Relaxed surfaces of Mn3GeCo4 (P4/mmm)

Miller indices refer to the conventional cell with roughly a = 4.1 Å, c = 5.8 Å. A slab's termination, or an adsorbate's site, needn't be the most stable one. Unless it was free, the lattice is the bulk crystal's, which may come from another functional.

A (100) slab (12 Co, 3 Ge and 9 Mn atoms, net moment 44.6 μB), relaxed in r2SCAN with the first 8 atoms held:
24
Lattice="4.0165 0 0 0 5.6991 0 0 0 24.3212" pbc="T T F"
Ge 2.008 0 11.156
Co 0 1.423 11.156
Mn 2.008 2.85 11.156
Co 0 4.276 11.156
Mn 0 0 13.165
Co 2.008 1.423 13.165
Mn 0 2.85 13.165
Co 2.008 4.276 13.165
Co 0 1.368 7.107
Co 0 4.331 7.107
Ge 2.008 0 7.191
Mn 2.008 2.85 7.151
Mn 0 0 9.145
Co 2.008 1.426 9.144
Mn 0 2.85 9.11
Co 2.008 4.273 9.144
Ge 2.008 0 15.162
Co 0 1.425 15.169
Mn 2.008 2.85 15.207
Co 0 4.274 15.169
Mn 0 0 17.15
Mn 0 2.85 17.173
Co 2.008 1.421 17.253
Co 2.008 4.278 17.253

A (001) slab (8 Co, 2 Ge and 6 Mn atoms, net moment 30.5 μB), relaxed in r2SCAN with the first 8 atoms held:
16
Lattice="4.0165 0 0 0 4.0165 0 0 0 24.255" pbc="T T F"
Mn 0 0 9.99
Mn 2.008 2.008 9.99
Co 2.008 0 11.416
Co 0 2.008 11.416
Mn 0 0 12.839
Ge 2.008 2.008 12.839
Co 2.008 0 14.262
Co 0 2.008 14.262
Mn 0 0 7.072
Ge 2.008 2.008 7.223
Co 2.008 0 8.518
Co 0 2.008 8.518
Mn 0 0 15.704
Mn 2.008 2.008 15.698
Co 2.008 0 17.267
Co 0 2.008 17.267

A (112) slab (24 Co, 6 Ge and 18 Mn atoms, net moment 89.9 μB), relaxed in r2SCAN:
48
Lattice="5.6802 0 0 0 8.0464 0 0 0 24.3401" pbc="T T F"
Co 1.456 2.061 7.091
Co 4.224 2.061 7.091
Co 1.448 6.02 7.077
Co 4.232 6.02 7.077
Mn 0 0.029 7.152
Mn 2.84 0.017 7.159
Mn 0 4.039 7.172
Ge 2.84 4.044 7.212
Co 1.414 0.024 9.141
Co 4.266 0.024 9.141
Mn 2.84 2.025 9.143
Mn 0 6.054 9.113
Mn 2.84 6.059 9.136
Ge 0 2.03 9.152
Co 1.423 4.037 9.164
Co 4.258 4.037 9.164
Mn 0 0.021 11.168
Ge 2.84 0.023 11.165
Co 1.417 2.036 11.161
Co 4.263 2.036 11.161
Mn 0 4.054 11.177
Mn 2.84 4.052 11.175
Co 1.418 6.062 11.158
Co 4.262 6.062 11.158
Co 1.422 0.033 13.182
Co 4.258 0.033 13.182
Mn 0 2.043 13.165
Mn 2.84 2.041 13.163
Co 1.423 4.059 13.18
Co 4.257 4.059 13.18
Ge 0 6.072 13.175
Mn 2.84 6.074 13.173
Mn 0 0.036 15.204
Mn 2.84 0.041 15.227
Co 1.418 2.058 15.177
Co 4.263 2.058 15.177
Mn 0 4.07 15.197
Ge 2.84 4.065 15.188
Co 1.426 6.071 15.199
Co 4.254 6.071 15.199
Ge 0 2.051 17.128
Mn 2.84 2.056 17.168
Co 1.384 4.034 17.249
Co 4.296 4.034 17.249
Mn 0 6.078 17.181
Mn 2.84 6.066 17.188
Co 1.392 0.075 17.263
Co 4.288 0.075 17.263

A (113) slab (28 Co, 7 Ge and 21 Mn atoms, net moment 107.4 μB), relaxed in r2SCAN with the first 20 atoms held:
56
Lattice="5.6802 0 0 2.8401 10.2506 0 0 0 24.9397" pbc="T T F"
Mn 2.84 7.114 10.694
Mn 5.68 7.114 10.694
Co 4.26 9.087 11.09
Co 7.1 9.087 11.09
Mn 2.84 0.808 11.484
Ge 5.68 0.808 11.484
Co 1.42 2.78 11.877
Co 4.26 2.78 11.877
Mn 2.84 4.753 12.273
Mn 5.68 4.753 12.273
Co 4.26 6.726 12.669
Co 7.1 6.726 12.669
Mn 2.84 8.698 13.063
Ge 5.68 8.698 13.063
Co 1.42 0.419 13.456
Co 4.26 0.419 13.456
Mn 2.84 2.392 13.852
Mn 5.68 2.392 13.852
Co 1.42 4.366 14.248
Co 4.26 4.366 14.248
Co 4.269 9.504 7.201
Co 7.091 9.504 7.201
Mn 5.68 1.444 7.498
Mn 2.84 1.488 7.507
Co 1.39 3.546 7.873
Co 4.29 3.546 7.873
Mn 2.84 5.535 8.324
Ge 5.68 5.512 8.35
Co 4.325 7.551 8.613
Co 7.035 7.551 8.613
Mn 2.84 9.458 9.157
Mn 5.68 9.492 9.162
Co 1.422 1.19 9.492
Co 4.258 1.19 9.492
Ge 2.84 3.159 9.892
Mn 5.68 3.155 9.871
Co 4.264 5.128 10.288
Co 7.097 5.128 10.288
Ge 2.84 6.332 14.648
Mn 5.68 6.336 14.659
Co 4.256 8.303 15.055
Co 7.105 8.303 15.055
Mn 2.84 0.026 15.45
Mn 5.68 0.032 15.474
Co 1.416 2.024 15.84
Co 4.264 2.024 15.84
Mn 2.84 3.959 16.235
Ge 5.68 3.978 16.157
Co 4.286 5.901 16.673
Co 7.075 5.901 16.673
Mn 2.84 7.921 17.005
Mn 5.68 7.944 17.013
Co 4.269 9.955 17.482
Co 7.091 9.955 17.482
Ge 2.84 1.62 17.723
Mn 5.68 1.733 17.808

A (111) slab (40 Co, 10 Ge and 30 Mn atoms, net moment 152.3 μB), relaxed in r2SCAN:
80
Lattice="5.6802 0 0 0 12.7351 0 0 0 26.9897" pbc="T T F"
Mn 0 2.622 7.143
Mn 2.84 2.645 7.148
Co 1.401 0.63 7.695
Co 4.279 0.63 7.695
Co 1.364 7.293 7.823
Co 4.316 7.293 7.823
Mn 0 5.18 8.349
Ge 2.84 5.173 8.398
Mn 2.84 11.439 8.388
Ge 0 11.488 8.406
Co 1.327 9.463 8.913
Co 4.354 9.463 8.913
Co 1.427 3.252 9.005
Co 4.253 3.252 9.005
Mn 0 1.299 9.64
Mn 2.84 1.287 9.616
Mn 2.84 7.666 9.738
Mn 0 7.622 9.756
Co 1.425 5.745 10.32
Co 4.255 5.745 10.32
Co 1.418 12.109 10.282
Co 4.262 12.109 10.282
Mn 0 10.195 10.931
Ge 2.84 10.202 10.943
Ge 0 3.828 10.958
Mn 2.84 3.838 10.953
Co 1.421 1.931 11.568
Co 4.26 1.931 11.568
Co 1.421 8.301 11.612
Co 4.259 8.301 11.612
Mn 0 0.022 12.206
Mn 2.84 0.026 12.206
Mn 0 6.378 12.247
Mn 2.84 6.38 12.243
Co 1.425 10.843 12.841
Co 4.255 10.843 12.841
Co 1.42 4.472 12.869
Co 4.261 4.472 12.869
Mn 0 2.567 13.495
Ge 2.84 2.567 13.495
Ge 0 8.935 13.495
Mn 2.84 8.935 13.495
Co 1.42 0.663 14.121
Co 4.261 0.663 14.121
Co 1.425 7.027 14.149
Co 4.255 7.027 14.149
Mn 0 11.492 14.743
Mn 2.84 11.49 14.746
Mn 0 5.112 14.784
Mn 2.84 5.108 14.784
Co 1.421 3.204 15.421
Co 4.26 3.204 15.421
Co 1.421 9.568 15.378
Co 4.259 9.568 15.378
Ge 0 1.306 16.032
Mn 2.84 1.297 16.036
Ge 2.84 7.668 16.047
Mn 0 7.674 16.059
Co 1.418 5.761 16.708
Co 4.262 5.761 16.708
Co 1.425 12.125 16.67
Co 4.255 12.125 16.67
Mn 0 10.248 17.234
Mn 0 3.836 17.35
Mn 2.84 10.203 17.251
Mn 2.84 3.847 17.373
Co 1.427 1.883 17.984
Co 4.253 1.883 17.984
Co 1.327 8.407 18.077
Co 4.354 8.407 18.077
Ge 0 6.381 18.584
Mn 2.84 6.431 18.602
Mn 0 12.689 18.64
Ge 2.84 12.696 18.592
Co 1.364 10.577 19.167
Co 4.316 10.577 19.167
Co 1.401 4.505 19.295
Co 4.279 4.505 19.295
Mn 0 2.512 19.847
Mn 2.84 2.489 19.841

A (001) slab (32 Co, 8 Ge and 24 Mn atoms, net moment 124.9 μB), relaxed in r2SCAN:
64
Lattice="5.6802 0 0 0 11.3603 0 0 0 25.6782" pbc="T T F"
Mn 2.84 2.884 7.104
Mn 0 11.317 7.104
Ge 0 2.878 7.211
Ge 2.84 11.323 7.211
Co 1.42 7.1 8.39
Co 4.26 7.1 8.39
Co 1.42 1.42 8.482
Co 4.26 1.42 8.482
Co 1.33 4.483 8.457
Co 4.351 4.483 8.457
Co 1.51 9.718 8.457
Co 4.17 9.718 8.457
Mn 0 2.892 9.942
Mn 2.84 2.905 9.915
Mn 0 11.295 9.915
Mn 2.84 11.308 9.942
Mn 2.84 5.721 10.015
Mn 0 8.48 10.015
Mn 0 5.741 10.051
Mn 2.84 8.46 10.051
Co 1.42 1.42 11.332
Co 4.26 1.42 11.332
Co 1.421 4.288 11.406
Co 4.259 4.288 11.406
Co 1.419 9.912 11.406
Co 4.261 9.912 11.406
Co 1.42 7.1 11.486
Co 4.26 7.1 11.486
Mn 0 0.001 12.781
Ge 2.84 0.002 12.78
Ge 0 2.838 12.78
Mn 2.84 2.839 12.781
Mn 0 5.681 12.897
Ge 2.84 5.682 12.898
Ge 0 8.518 12.898
Mn 2.84 8.52 12.897
Co 1.42 1.42 14.192
Co 4.26 1.42 14.192
Co 1.419 4.232 14.272
Co 4.261 4.232 14.272
Co 1.42 7.1 14.346
Co 4.26 7.1 14.346
Co 1.421 9.969 14.272
Co 4.259 9.969 14.272
Mn 0 0.061 15.627
Mn 2.84 2.779 15.627
Mn 2.84 0.04 15.664
Mn 0 2.8 15.664
Mn 2.84 5.628 15.736
Mn 0 8.573 15.736
Mn 0 5.615 15.763
Mn 2.84 8.585 15.763
Co 1.51 4.038 17.222
Co 4.17 4.038 17.222
Co 1.42 7.1 17.196
Co 4.26 7.1 17.196
Co 1.33 10.163 17.222
Co 4.351 10.163 17.222
Co 1.42 1.42 17.288
Co 4.26 1.42 17.288
Ge 2.84 5.642 18.467
Ge 0 8.558 18.467
Mn 0 5.637 18.574
Mn 2.84 8.564 18.574
